Relaxed structures from a DFT study of Re on Ru's site at the prismatic ⟨a⟩ edge dislocation in Ru (P63/mmc)

They can include metastable forms and reference structures, such as a clean host or a free molecule. Learned potentials proposed many of the starting structures, and made any amorphous part.

The defect in the dipole's cell (ReRu647), relaxed in PBEsol with the first 422 atoms held:
648
Lattice="36.5623 0 0 1.2785 27.9945 0 0 0 8.4954" pbc="T T T"
Ru 16.396 1.511 0.001
Ru 13.59 1.647 0.001
Ru 35.95 1.571 0.001
Ru 2.203 1.706 0.001
Ru 5.069 1.844 0.001
Ru 10.767 1.772 0.001
Ru 7.897 1.909 0.001
Ru 17.89 3.741 0.001
Ru 34.426 3.784 0.001
Ru 0.657 3.914 0.001
Ru 15.121 3.865 0.001
Ru 12.313 3.998 0.001
Ru 3.474 4.056 0.001
Ru 9.509 4.143 0.001
Ru 6.395 4.243 0.001
Ru 22.066 5.915 0.001
Ru 30.207 5.932 0.001
Ru 19.352 6 0.001
Ru 32.933 6.026 0.001
Ru 16.627 6.112 0.001
Ru 35.669 6.143 0.001
Ru 13.882 6.231 0.001
Ru 1.887 6.271 0.001
Ru 4.671 6.44 0
Ru 8.126 6.424 0.002
Ru 11.076 6.373 0.001
Ru 23.445 8.224 0.001
Ru 26.122 8.202 0.002
Ru 28.802 8.229 0.001
Ru 20.774 8.295 0.001
Ru 31.477 8.304 0.001
Ru 18.115 8.397 0.001
Ru 34.137 8.417 0.001
Ru 15.479 8.521 0.001
Ru 36.764 8.554 0.001
Ru 2.775 8.739 0.001
Ru 12.884 8.674 0.001
Ru 5.314 8.927 0
Ru 10.343 8.872 0.001
Ru 7.816 8.973 0
Ru 24.787 10.545 0.002
Ru 27.44 10.544 0.001
Ru 22.142 10.601 0.001
Ru 30.089 10.6 0.002
Ru 19.509 10.702 0.001
Ru 32.725 10.705 0.001
Ru 16.89 10.828 0.001
Ru 35.343 10.842 0.001
Ru 1.378 11.002 0.001
Ru 14.286 10.968 0.001
Ru 11.699 11.111 0
Ru 3.963 11.15 0
Ru 9.12 11.232 0
Ru 6.54 11.268 0
Ru 23.478 12.915 0.002
Ru 26.106 12.871 0.002
Ru 28.738 12.902 0.002
Ru 20.863 13.015 0.002
Ru 31.356 13.002 0.001
Ru 18.256 13.143 0.001
Ru 33.964 13.14 0.001
Ru 15.657 13.281 0.001
Ru 36.562 13.297 0.001
Ru 2.6 13.446 0.001
Ru 13.059 13.422 0.001
Ru 10.453 13.534 0
Ru 5.211 13.555 0
Ru 7.834 13.588 0
Ru 19.609 15.453 0.001
Ru 17.01 15.596 0.001
Ru 35.2 15.591 0.001
Ru 1.245 15.732 0.001
Ru 14.404 15.726 0.001
Ru 3.868 15.844 0.001
Ru 11.784 15.834 0.001
Ru 6.508 15.903 0
Ru 9.151 15.898 0
Ru 18.384 17.911 0.001
Ru 15.769 18.034 0.001
Ru 2.503 18.141 0.001
Ru 13.133 18.141 0.001
Ru 5.159 18.216 0.001
Ru 7.822 18.243 0
Ru 10.483 18.217 0.001
Ru 17.189 20.329 0.001
Ru 14.523 20.439 0.001
Ru 3.776 20.514 0.001
Ru 11.845 20.524 0.001
Ru 6.469 20.566 0.001
Ru 9.158 20.57 0.001
Ru 15.982 22.708 0.001
Ru 2.343 22.786 0.001
Ru 13.249 22.813 0.001
Ru 5.077 22.868 0.001
Ru 7.804 22.904 0.001
Ru 10.526 22.884 0.001
Ru 3.651 25.136 0.001
Ru 14.694 25.067 0.001
Ru 6.417 25.216 0.001
Ru 9.171 25.229 0.001
Ru 11.925 25.176 0.001
Ru 16.175 27.292 0.001
Ru 2.173 27.36 0.001
Ru 13.38 27.418 0.001
Ru 4.981 27.483 0.001
Ru 10.567 27.534 0.001
Ru 7.786 27.562 0.001
Ru 14.957 0.839 2.125
Ru 0.827 0.902 2.125
Ru 3.659 1.037 2.125
Ru 12.157 0.965 2.125
Ru 6.496 1.134 2.125
Ru 9.307 1.102 2.125
Ru 16.472 3.05 2.125
Ru 35.86 3.106 2.125
Ru 2.108 3.243 2.125
Ru 13.678 3.187 2.125
Ru 10.872 3.315 2.124
Ru 4.968 3.399 2.125
Ru 7.934 3.515 2.124
Ru 20.689 5.183 2.125
Ru 31.595 5.213 2.125
Ru 17.957 5.288 2.125
Ru 34.339 5.323 2.125
Ru 0.541 5.446 2.125
Ru 15.217 5.404 2.125
Ru 12.43 5.527 2.125
Ru 3.346 5.568 2.125
Ru 6.318 5.638 2.125
Ru 9.603 5.611 2.124
Ru 24.779 7.427 2.125
Ru 27.469 7.432 2.125
Ru 22.092 7.472 2.125
Ru 30.161 7.484 2.125
Ru 19.414 7.556 2.125
Ru 32.845 7.577 2.125
Ru 16.748 7.666 2.125
Ru 35.508 7.695 2.125
Ru 1.57 7.84 2.125
Ru 14.112 7.795 2.125
Ru 4.108 8.04 2.125
Ru 6.596 8.019 2.122
Ru 11.534 7.96 2.124
Ru 9.025 8.075 2.125
Ru 23.453 9.779 2.125
Ru 26.115 9.755 2.125
Ru 28.778 9.782 2.125
Ru 20.803 9.855 2.125
Ru 31.433 9.858 2.125
Ru 18.169 9.961 2.125
Ru 34.069 9.974 2.125
Ru 15.552 10.085 2.125
Ru 36.681 10.11 2.125
Ru 12.957 10.219 2.124
Ru 2.706 10.267 2.124
Ru 5.28 10.43 2.124
Ru 10.38 10.374 2.124
Ru 7.823 10.495 2.124
Ru 24.786 12.099 2.125
Ru 27.429 12.095 2.126
Ru 22.152 12.162 2.125
Ru 30.068 12.155 2.125
Ru 19.533 12.269 2.125
Ru 32.691 12.267 2.125
Ru 16.926 12.399 2.125
Ru 35.298 12.409 2.125
Ru 14.328 12.541 2.125
Ru 1.331 12.571 2.125
Ru 3.927 12.704 2.124
Ru 11.735 12.678 2.124
Ru 6.529 12.803 2.124
Ru 9.135 12.777 2.124
Ru 20.877 14.573 2.125
Ru 18.28 14.714 2.125
Ru 33.936 14.703 2.125
Ru 15.679 14.852 2.125
Ru 36.534 14.86 2.125
Ru 2.579 14.997 2.124
Ru 13.073 14.981 2.124
Ru 5.198 15.096 2.124
Ru 7.83 15.126 2.124
Ru 10.457 15.081 2.124
Ru 17.046 17.167 2.125
Ru 1.212 17.295 2.125
Ru 14.427 17.294 2.125
Ru 3.847 17.399 2.124
Ru 11.796 17.395 2.124
Ru 6.497 17.454 2.124
Ru 9.149 17.451 2.124
Ru 15.822 19.598 2.125
Ru 2.46 19.695 2.125
Ru 13.163 19.7 2.124
Ru 5.136 19.769 2.124
Ru 7.815 19.795 2.124
Ru 10.493 19.772 2.124
Ru 14.585 21.995 2.125
Ru 3.73 22.066 2.125
Ru 6.45 22.121 2.124
Ru 9.16 22.127 2.124
Ru 11.872 22.081 2.124
Ru 2.289 24.333 2.125
Ru 16.049 24.255 2.125
Ru 5.052 24.422 2.124
Ru 10.537 24.442 2.125
Ru 13.284 24.367 2.125
Ru 7.796 24.463 2.124
Ru 14.748 26.611 2.125
Ru 3.606 26.682 2.125
Ru 11.949 26.733 2.125
Ru 6.4 26.777 2.125
Ru 9.174 26.795 2.124
Ru 16.396 1.511 4.249
Ru 13.59 1.647 4.249
Ru 35.95 1.571 4.249
Ru 2.203 1.706 4.249
Ru 5.069 1.844 4.248
Ru 10.767 1.772 4.249
Ru 7.897 1.909 4.248
Ru 17.89 3.741 4.249
Ru 34.426 3.784 4.249
Ru 0.657 3.914 4.249
Ru 15.121 3.864 4.249
Ru 12.313 3.998 4.249
Ru 3.474 4.056 4.248
Ru 9.509 4.143 4.249
Ru 6.395 4.243 4.249
Ru 22.066 5.915 4.249
Ru 30.207 5.932 4.249
Ru 19.352 6 4.249
Ru 32.933 6.026 4.249
Ru 16.627 6.112 4.249
Ru 35.669 6.143 4.249
Ru 13.882 6.231 4.248
Ru 1.887 6.271 4.248
Ru 4.671 6.439 4.248
Ru 8.126 6.424 4.25
Ru 11.076 6.373 4.249
Ru 23.445 8.224 4.249
Ru 26.122 8.202 4.249
Ru 28.802 8.229 4.249
Ru 20.774 8.295 4.249
Ru 31.477 8.304 4.249
Ru 18.115 8.397 4.249
Ru 34.137 8.417 4.249
Ru 15.479 8.521 4.249
Ru 36.764 8.554 4.249
Ru 2.775 8.739 4.248
Ru 12.884 8.674 4.248
Ru 5.314 8.927 4.248
Ru 10.343 8.872 4.249
Ru 7.816 8.973 4.247
Ru 24.787 10.545 4.249
Ru 27.44 10.544 4.249
Ru 22.142 10.601 4.249
Ru 30.089 10.6 4.249
Ru 19.509 10.702 4.249
Ru 32.725 10.705 4.249
Ru 16.89 10.828 4.249
Ru 35.343 10.842 4.249
Ru 1.378 11.002 4.248
Ru 14.286 10.968 4.249
Ru 11.699 11.111 4.248
Ru 3.963 11.15 4.248
Ru 9.12 11.232 4.248
Ru 6.54 11.268 4.248
Ru 23.478 12.915 4.249
Ru 26.106 12.871 4.249
Ru 28.738 12.902 4.249
Ru 20.863 13.015 4.249
Ru 31.356 13.002 4.249
Ru 18.256 13.143 4.249
Ru 33.964 13.14 4.249
Ru 15.657 13.281 4.249
Ru 36.562 13.297 4.249
Ru 2.6 13.446 4.248
Ru 13.059 13.422 4.248
Ru 10.453 13.534 4.248
Ru 5.211 13.555 4.248
Ru 7.834 13.588 4.248
Ru 19.609 15.453 4.249
Ru 17.01 15.596 4.249
Ru 35.2 15.591 4.249
Ru 1.245 15.732 4.248
Ru 14.404 15.726 4.248
Ru 3.868 15.844 4.248
Ru 11.784 15.834 4.248
Ru 6.508 15.903 4.248
Ru 9.151 15.898 4.248
Ru 18.384 17.911 4.249
Ru 15.769 18.034 4.249
Ru 2.503 18.141 4.248
Ru 13.133 18.141 4.248
Ru 5.159 18.216 4.248
Ru 7.822 18.243 4.248
Ru 10.483 18.217 4.248
Ru 17.189 20.329 4.249
Ru 14.523 20.439 4.248
Ru 3.776 20.514 4.248
Ru 11.845 20.524 4.248
Ru 6.469 20.566 4.248
Ru 9.158 20.57 4.248
Ru 15.982 22.708 4.249
Ru 2.343 22.786 4.249
Ru 13.249 22.813 4.248
Ru 5.077 22.868 4.248
Ru 7.804 22.904 4.248
Ru 10.526 22.884 4.248
Ru 3.651 25.136 4.249
Ru 14.694 25.067 4.249
Ru 6.417 25.216 4.248
Ru 9.171 25.229 4.248
Ru 11.925 25.176 4.248
Ru 16.175 27.292 4.249
Ru 2.173 27.36 4.249
Ru 13.38 27.418 4.249
Ru 4.981 27.483 4.249
Ru 10.567 27.534 4.248
Ru 7.786 27.562 4.248
Ru 14.957 0.839 6.372
Ru 0.827 0.902 6.372
Ru 3.659 1.037 6.372
Ru 12.157 0.965 6.373
Ru 6.496 1.134 6.372
Ru 9.307 1.102 6.372
Ru 16.472 3.05 6.373
Ru 35.86 3.106 6.372
Ru 2.108 3.243 6.372
Ru 13.678 3.187 6.373
Ru 10.872 3.315 6.372
Ru 4.968 3.399 6.372
Ru 7.934 3.515 6.372
Ru 20.689 5.183 6.373
Ru 31.595 5.213 6.373
Ru 17.957 5.288 6.373
Ru 34.339 5.323 6.372
Ru 0.541 5.446 6.372
Ru 15.217 5.404 6.373
Ru 12.43 5.527 6.373
Ru 3.346 5.568 6.373
Ru 6.318 5.638 6.373
Ru 9.602 5.611 6.372
Ru 24.779 7.427 6.373
Ru 27.469 7.432 6.373
Ru 22.092 7.472 6.373
Ru 30.161 7.484 6.373
Ru 19.414 7.556 6.373
Ru 32.845 7.577 6.372
Ru 16.748 7.666 6.373
Ru 35.508 7.695 6.373
Ru 1.57 7.84 6.373
Ru 14.112 7.795 6.372
Ru 4.108 8.04 6.372
Ru 6.596 8.019 6.37
Ru 11.534 7.96 6.372
Ru 9.025 8.075 6.372
Ru 23.453 9.779 6.373
Ru 26.115 9.755 6.373
Ru 28.778 9.782 6.373
Ru 20.803 9.855 6.373
Ru 31.433 9.858 6.373
Ru 18.169 9.961 6.373
Ru 34.069 9.974 6.373
Ru 15.552 10.085 6.372
Ru 36.681 10.11 6.372
Ru 12.957 10.219 6.372
Ru 2.706 10.267 6.372
Ru 5.28 10.43 6.371
Ru 10.38 10.374 6.372
Ru 7.823 10.495 6.371
Ru 24.786 12.099 6.373
Ru 27.429 12.095 6.373
Ru 22.152 12.162 6.373
Ru 30.068 12.155 6.373
Ru 19.533 12.269 6.373
Ru 32.691 12.267 6.373
Ru 16.926 12.399 6.372
Ru 35.298 12.409 6.372
Ru 14.328 12.541 6.372
Ru 1.331 12.571 6.372
Ru 3.927 12.704 6.372
Ru 11.735 12.678 6.372
Ru 6.529 12.803 6.371
Ru 9.135 12.777 6.371
Ru 20.877 14.573 6.373
Ru 18.28 14.714 6.372
Ru 33.936 14.703 6.373
Ru 15.679 14.852 6.372
Ru 36.534 14.86 6.372
Ru 2.579 14.997 6.372
Ru 13.073 14.981 6.372
Ru 5.198 15.096 6.371
Ru 7.83 15.126 6.372
Ru 10.457 15.081 6.371
Ru 17.046 17.167 6.372
Ru 1.212 17.295 6.372
Ru 14.427 17.294 6.372
Ru 3.847 17.399 6.372
Ru 11.796 17.395 6.372
Ru 6.497 17.454 6.372
Ru 9.149 17.451 6.372
Ru 15.822 19.598 6.372
Ru 2.46 19.695 6.372
Ru 13.163 19.7 6.372
Ru 5.136 19.769 6.372
Ru 7.815 19.795 6.372
Ru 10.493 19.772 6.372
Ru 14.585 21.995 6.372
Ru 3.73 22.066 6.372
Ru 6.45 22.121 6.372
Ru 9.16 22.127 6.372
Ru 11.872 22.081 6.372
Ru 2.289 24.333 6.372
Ru 16.049 24.255 6.372
Ru 5.052 24.422 6.372
Ru 10.537 24.442 6.372
Ru 13.284 24.367 6.372
Ru 7.796 24.463 6.372
Ru 14.748 26.611 6.372
Ru 3.606 26.682 6.372
Ru 11.949 26.733 6.372
Ru 6.4 26.777 6.372
Ru 9.174 26.795 6.372
Ru 24.764 1.204 0.002
Ru 27.541 1.223 0.002
Ru 21.989 1.263 0.001
Ru 30.335 1.318 0.001
Ru 19.191 1.384 0.001
Ru 33.14 1.44 0.001
Ru 26.142 3.535 0.002
Ru 20.655 3.628 0.002
Ru 23.401 3.554 0.001
Ru 28.888 3.577 0.001
Ru 31.65 3.666 0.002
Ru 24.777 5.87 0.001
Ru 27.488 5.877 0.001
Ru 24.8 15.217 0.001
Ru 27.407 15.194 0.002
Ru 22.2 15.317 0.001
Ru 30.01 15.295 0.001
Ru 32.605 15.429 0.001
Ru 26.111 17.497 0.001
Ru 23.555 17.62 0.002
Ru 28.656 17.57 0.001
Ru 31.23 17.733 0.001
Ru 20.978 17.775 0.001
Ru 33.817 17.89 0.001
Ru 36.43 18.025 0.001
Ru 22.399 20.034 0.002
Ru 27.334 19.963 0.021
Ru 29.825 19.963 0
Ru 19.824 20.199 0.001
Ru 32.366 20.16 0.002
Ru 34.991 20.304 0.001
Ru 1.092 20.422 0.001
Ru 24.341 22.385 0
Ru 30.598 22.432 0.001
Ru 21.509 22.469 0.002
Ru 18.722 22.591 0.001
Ru 33.4 22.554 0.003
Ru 36.162 22.677 0.001
Ru 26.014 24.48 0
Ru 28.97 24.602 0.003
Ru 23.068 24.679 0.004
Ru 20.261 24.808 0.001
Ru 31.834 24.757 0.003
Ru 17.468 24.944 0.001
Ru 34.644 24.895 0.001
Ru 37.431 25.021 0.001
Ru 24.636 26.891 0.002
Ru 27.444 26.868 0.001
Ru 21.784 27.029 0.002
Ru 30.281 26.962 0.002
Ru 33.112 27.097 0.002
Ru 18.982 27.156 0.001
Ru 35.924 27.229 0.001
Ru 26.152 0.437 2.125
Ru 23.37 0.465 2.125
Ru 28.962 0.519 2.125
Ru 20.56 0.578 2.125
Ru 31.767 0.64 2.125
Ru 17.763 0.704 2.125
Ru 34.58 0.771 2.125
Ru 22.016 2.818 2.125
Ru 24.768 2.77 2.125
Ru 27.523 2.784 2.125
Ru 19.245 2.928 2.125
Ru 30.287 2.862 2.125
Ru 33.071 2.978 2.125
Ru 23.413 5.113 2.125
Ru 26.134 5.094 2.125
Ru 28.861 5.131 2.125
Ru 26.102 14.409 2.126
Ru 28.726 14.443 2.126
Ru 23.483 14.46 2.125
Ru 31.336 14.553 2.125
Ru 27.395 16.73 2.126
Ru 24.813 16.76 2.125
Ru 29.972 16.848 2.126
Ru 22.236 16.883 2.125
Ru 19.649 17.027 2.125
Ru 32.558 16.998 2.125
Ru 35.155 17.157 2.125
Ru 26.112 19.015 2.125
Ru 23.591 19.121 2.125
Ru 28.623 19.068 2.125
Ru 21.051 19.319 2.125
Ru 31.161 19.259 2.125
Ru 33.735 19.445 2.125
Ru 18.457 19.473 2.125
Ru 36.362 19.582 2.125
Ru 22.865 21.622 2.124
Ru 25.828 21.573 2.13
Ru 29.278 21.562 2.126
Ru 32.052 21.731 2.125
Ru 20.056 21.764 2.125
Ru 17.311 21.883 2.125
Ru 34.834 21.855 2.125
Ru 1.006 21.973 2.125
Re 27.544 23.737 2.125
Ru 24.443 23.848 2.124
Ru 30.459 23.941 2.125
Ru 21.624 23.997 2.124
Ru 18.82 24.13 2.125
Ru 33.29 24.087 2.125
Ru 36.073 24.215 2.125
Ru 26.058 26.084 2.125
Ru 23.175 26.222 2.125
Ru 28.86 26.158 2.125
Ru 20.35 26.348 2.125
Ru 31.736 26.293 2.125
Ru 34.553 26.429 2.125
Ru 17.544 26.484 2.125
Ru 37.363 26.559 2.125
Ru 24.765 1.204 4.249
Ru 27.541 1.223 4.248
Ru 21.989 1.263 4.249
Ru 30.335 1.318 4.249
Ru 19.191 1.385 4.249
Ru 33.14 1.441 4.249
Ru 26.142 3.535 4.249
Ru 20.655 3.628 4.249
Ru 23.401 3.554 4.249
Ru 28.888 3.577 4.25
Ru 31.65 3.666 4.249
Ru 24.777 5.87 4.249
Ru 27.488 5.877 4.249
Ru 24.8 15.217 4.25
Ru 27.407 15.194 4.249
Ru 22.2 15.317 4.249
Ru 30.01 15.295 4.25
Ru 32.605 15.429 4.249
Ru 23.555 17.62 4.249
Ru 31.229 17.733 4.25
Ru 20.979 17.775 4.249
Ru 33.817 17.89 4.249
Ru 36.429 18.025 4.249
Ru 22.4 20.034 4.248
Ru 27.332 19.963 4.232
Ru 19.824 20.199 4.249
Ru 32.366 20.16 4.247
Ru 34.991 20.304 4.249
Ru 1.092 20.422 4.249
Ru 30.598 22.433 4.249
Ru 21.509 22.469 4.247
Ru 18.722 22.591 4.249
Ru 33.4 22.554 4.248
Ru 36.162 22.677 4.249
Ru 28.971 24.603 4.247
Ru 23.068 24.68 4.247
Ru 20.261 24.808 4.249
Ru 31.833 24.757 4.247
Ru 17.468 24.945 4.248
Ru 34.644 24.895 4.249
Ru 37.431 25.021 4.249
Ru 24.636 26.891 4.248
Ru 27.444 26.868 4.25
Ru 21.784 27.03 4.248
Ru 30.281 26.962 4.248
Ru 33.112 27.097 4.248
Ru 18.982 27.156 4.249
Ru 35.924 27.229 4.249
Ru 26.111 17.497 4.25
Ru 28.655 17.57 4.25
Ru 24.908 19.922 4.255
Ru 29.825 19.963 4.25
Ru 27.641 22.342 4.256
Ru 24.337 22.386 4.251
Ru 26.014 24.479 4.251
Ru 26.153 0.438 6.373
Ru 23.371 0.462 6.373
Ru 28.96 0.516 6.373
Ru 20.561 0.577 6.373
Ru 31.766 0.639 6.373
Ru 17.763 0.704 6.373
Ru 34.58 0.771 6.373
Ru 22.015 2.82 6.373
Ru 24.768 2.769 6.373
Ru 27.523 2.783 6.373
Ru 19.246 2.928 6.373
Ru 30.288 2.863 6.373
Ru 33.071 2.978 6.373
Ru 23.413 5.113 6.373
Ru 26.134 5.094 6.373
Ru 28.861 5.131 6.373
Ru 26.103 14.409 6.373
Ru 28.726 14.443 6.373
Ru 23.483 14.46 6.373
Ru 31.336 14.553 6.373
Ru 27.395 16.729 6.373
Ru 24.814 16.763 6.373
Ru 22.237 16.883 6.373
Ru 29.972 16.851 6.373
Ru 19.649 17.027 6.373
Ru 32.558 16.998 6.373
Ru 35.156 17.157 6.373
Ru 26.122 19.023 6.374
Ru 23.591 19.122 6.373
Ru 28.619 19.078 6.373
Ru 21.052 19.32 6.373
Ru 31.16 19.262 6.373
Ru 33.733 19.446 6.373
Ru 18.457 19.473 6.373
Ru 36.362 19.582 6.373
Ru 22.863 21.622 6.373
Ru 25.803 21.572 6.366
Ru 29.294 21.559 6.374
Ru 32.056 21.73 6.373
Ru 20.056 21.764 6.373
Ru 17.311 21.883 6.373
Ru 34.833 21.856 6.373
Ru 1.006 21.972 6.373
Ru 27.552 23.748 6.372
Ru 24.427 23.851 6.372
Ru 30.471 23.944 6.373
Ru 21.626 23.997 6.372
Ru 18.819 24.131 6.372
Ru 33.286 24.086 6.373
Ru 36.075 24.216 6.373
Ru 26.053 26.091 6.373
Ru 23.173 26.222 6.373
Ru 28.864 26.16 6.373
Ru 20.352 26.348 6.372
Ru 31.738 26.293 6.373
Ru 34.552 26.429 6.373
Ru 17.543 26.484 6.372
Ru 37.363 26.559 6.373
Ru 24.908 19.924 8.491
Ru 27.637 22.341 8.489
